Relaxed crystal structures

Li3FeCr3O8 (C2/m), relaxed in r2SCAN+U:
{"group": "C2/m", "cell": {"a": 10.095, "b": 5.838, "c": 5.836, "beta": 124.72}, "sites": [["Li", "2a", 0, 0, 0], ["Li", "4e", 0.25, 0.25, 0], ["Fe", "2d", 0, 0.5, 0.5], ["Cr", "2c", 0, 0, 0.5], ["Cr", "4f", 0.25, 0.25, 0.5], ["O", "4i", 0.2342, 0, 0.7164], ["O", "4i", 0.2573, 0, 0.2749], ["O", "8j", 0.0107, 0.2353, 0.2845]]}

LiFe5O8 (P63mc), relaxed in r2SCAN+U:
{"group": "P6_3mc", "cell": {"a": 5.879, "c": 9.632}, "sites": [["Li", "2a", 0, 0, 0.315], ["Fe", "6c", 0.1658, 0.8342, 0.5986], ["Fe", "2b", "1/3", "2/3", 0.3074], ["Fe", "2b", "1/3", "2/3", 0.9128], ["O", "2a", 0, 0, -0.0024], ["O", "2b", "1/3", "2/3", 0.7146], ["O", "6c", 0.165, 0.835, 0.2127], ["O", "6c", 0.5125, 0.4875, -0.0302]]}

LiFeCr4O8 (F-43m), relaxed in r2SCAN+U:
{"group": "F-43m", "cell": {"a": 8.289}, "sites": [["Li", "4a", 0, 0, 0], ["Fe", "4d", 0.75, 0.75, 0.75], ["Cr", "16e", 0.3722, 0.3722, 0.3722], ["O", "16e", 0.1369, 0.1369, 0.1369], ["O", "16e", 0.6168, 0.6168, 0.6168]]}

Fe2O3 (Imma), relaxed in r2SCAN+U:
{"group": "Imma", "cell": {"a": 5.975, "b": 17.699, "c": 8.331}, "sites": [["Fe", "8h", 0, 0.0839, 0.1154], ["Fe", "4e", 0, 0.25, 0.8762], ["Fe", "8h", 0, 0.1603, 0.5031], ["Fe", "8g", 0.25, 0.0753, 0.75], ["Fe", "4c", 0.25, 0.25, 0.25], ["O", "8h", 0, -0.0054, 0.2312], ["O", "8h", 0, 0.1719, 0.2562], ["O", "8h", 0, 0.1635, 0.7418], ["O", "16j", 0.2514, 0.0922, -0.013], ["O", "8i", 0.2631, 0.25, 0.0088]]}

Fe2O3 (Imm2), relaxed in r2SCAN+U:
{"group": "Imm2", "cell": {"a": 5.988, "b": 17.627, "c": 8.365}, "sites": [["Fe", "4d", 0, 0.1661, 0.125], ["Fe", "4d", 0, 0.3333, 0.8844], ["Fe", "2a", 0, 0, 0.8927], ["Fe", "2b", 0, 0.5, 0.1326], ["Fe", "4d", 0, 0.2436, 0.4995], ["Fe", "4d", 0, 0.4168, 0.5148], ["Fe", "8e", 0.2445, 0.1624, 0.7492], ["Fe", "4c", 0.2356, 0, 0.2886], ["O", "4d", 0, 0.0768, 0.2393], ["O", "4d", 0, 0.2529, 0.2641], ["O", "4d", 0, 0.4101, 0.2674], ["O", "4d", 0, 0.0912, 0.7799], ["O", "4d", 0, 0.2446, 0.7487], ["O", "4d", 0, 0.4211, 0.7503], ["O", "8e", 0.2693, 0.1677, 1.0001], ["O", "8e", 0.2538, 0.1748, 0.5178], ["O", "4c", 0.2737, 0, 0.0097], ["O", "4c", 0.2588, 0, 0.5043]]}

Fe2O3 (Imma), relaxed in HSE06:
{"group": "Imma", "cell": {"a": 5.957, "b": 17.668, "c": 8.305}, "sites": [["Fe", "8h", 0, 0.0841, 0.1148], ["Fe", "4e", 0, 0.25, 0.8762], ["Fe", "8h", 0, 0.1602, 0.5037], ["Fe", "8g", 0.25, 0.0751, 0.75], ["Fe", "4c", 0.25, 0.25, 0.25], ["O", "8h", 0, -0.0055, 0.2294], ["O", "8h", 0, 0.1719, 0.2563], ["O", "8h", 0, 0.1639, 0.7416], ["O", "16j", 0.2511, 0.0927, -0.0132], ["O", "8i", 0.2623, 0.25, 0.0092]]}

LiFe5O8 (R-3m), relaxed in HSE06:
{"group": "R-3m", "cell": {"a": 5.897, "c": 14.318}, "sites": [["Li", "3a", 0, 0, 0], ["Fe", "9d", 0.5, 0, 0.5], ["Fe", "6c", 0, 0, 0.3801], ["O", "6c", 0, 0, 0.2461], ["O", "18h", 0.1605, 0.321, 0.0901]]}
